Relaxed crystal structures

Na3PSe4 (I-43m), relaxed in HSE06:
{"group": "I-43m", "cell": {"a": 7.333}, "sites": [["Na", "6b", 0, 0.5, 0.5], ["P", "2a", 0, 0, 0], ["Se", "8c", 0.1746, 0.1746, 0.1746]]}

NaAgSe (P4/nmm), relaxed in HSE06:
{"group": "P4/nmm", "origin": 2, "cell": {"a": 4.274, "c": 7.24}, "sites": [["Ag", "2a", 0.75, 0.25, 0], ["Na", "2c", 0.25, 0.25, 0.6576], ["Se", "2c", 0.25, 0.25, 0.2481]]}

Na3AgSe2 (P-4m2), relaxed in HSE06:
{"group": "P-4m2", "cell": {"a": 4.719, "c": 6.63}, "sites": [["Ag", "1a", 0, 0, 0], ["Na", "1b", 0.5, 0.5, 0], ["Na", "1c", 0.5, 0.5, 0.5], ["Na", "1d", 0, 0, 0.5], ["Se", "2g", 0, 0.5, 0.2417]]}

NaAgSe (Cmcm), relaxed in HSE06:
{"group": "Cmcm", "cell": {"a": 5.851, "b": 7.724, "c": 6.32}, "sites": [["Ag", "4a", 0, 0, 0], ["Na", "4c", 0, 0.6447, 0.25], ["Se", "4c", 0, 0.2525, 0.25]]}

K2Na2Ag2Se3 (I4mm), relaxed in HSE06:
{"group": "I4mm", "cell": {"a": 4.637, "c": 22.034}, "sites": [["K", "2a", 0, 0, 0.191], ["K", "2a", 0, 0, 0.799], ["Na", "4b", 0, 0.5, 0.9261], ["Ag", "4b", 0, 0.5, 0.0751], ["Se", "2a", 0, 0, 0.0038], ["Se", "2a", 0, 0, 0.6475], ["Se", "2a", 0, 0, 0.3458]]}

NaCuSe (P63/mmc), relaxed in HSE06:
{"group": "P6_3/mmc", "cell": {"a": 4.136, "c": 8.216}, "sites": [["Na", "2a", 0, 0, 0], ["Cu", "2d", "1/3", "2/3", 0.75], ["Se", "2c", "1/3", "2/3", 0.25]]}

Na4Ag2Se3 (Immm), relaxed in HSE06:
{"group": "Immm", "cell": {"a": 4.724, "b": 14.063, "c": 6.602}, "sites": [["Ag", "4j", 0.5, 0, 0.2492], ["Na", "8l", 0, 0.1628, 0.2514], ["Se", "2a", 0, 0, 0], ["Se", "4g", 0, 0.339, 0]]}

Na4Ag2Se3 (Immm), relaxed in HSE06:
{"group": "Immm", "cell": {"a": 4.886, "b": 13.966, "c": 7.149}, "sites": [["Ag", "2b", 0, 0.5, 0.5], ["Ag", "2d", 0.5, 0, 0.5], ["Na", "8l", 0, 0.1576, 0.2622], ["Se", "2a", 0, 0, 0], ["Se", "4g", 0, 0.3221, 0]]}

Na4Ag2Se3 (Imm2), relaxed in HSE06:
{"group": "Imm2", "cell": {"a": 4.738, "b": 14.002, "c": 7.264}, "sites": [["Ag", "2b", 0, 0.5, 0.585], ["Ag", "2b", 0, 0.5, -0.0112], ["Na", "4d", 0, 0.1572, 0.2375], ["Na", "4d", 0, 0.1565, 0.7194], ["Se", "2a", 0, 0, 0.9725], ["Se", "4d", 0, 0.3226, -0.0226]]}

Na2Li2Cu2Se3 (I4mm), relaxed in HSE06:
{"group": "I4mm", "cell": {"a": 4.143, "c": 19.511}, "sites": [["Na", "2a", 0, 0, 0.192], ["Na", "2a", 0, 0, 0.8008], ["Li", "4b", 0, 0.5, 0.9236], ["Cu", "4b", 0, 0.5, 0.074], ["Se", "2a", 0, 0, -0.0011], ["Se", "2a", 0, 0, 0.6502], ["Se", "2a", 0, 0, 0.3451]]}

Na2LiCu3Se3 (Imm2), relaxed in HSE06:
{"group": "Imm2", "cell": {"a": 4.133, "b": 4.113, "c": 19.426}, "sites": [["Na", "2a", 0, 0, 0.192], ["Na", "2a", 0, 0, 0.8034], ["Li", "2b", 0, 0.5, 0.9241], ["Cu", "2b", 0, 0.5, 0.4218], ["Cu", "2b", 0, 0.5, 0.0734], ["Cu", "2b", 0, 0.5, 0.5741], ["Se", "2a", 0, 0, -0.002], ["Se", "2a", 0, 0, 0.6508], ["Se", "2a", 0, 0, 0.3461]]}

Na2Li2Cu2Se3 (Immm), relaxed in HSE06:
{"group": "Immm", "cell": {"a": 4.166, "b": 4.138, "c": 19.346}, "sites": [["Na", "4i", 0, 0, 0.1951], ["Cu", "4j", 0.5, 0, 0.076], ["Li", "4j", 0.5, 0, 0.4254], ["Se", "2a", 0, 0, 0], ["Se", "4i", 0, 0, 0.3482]]}
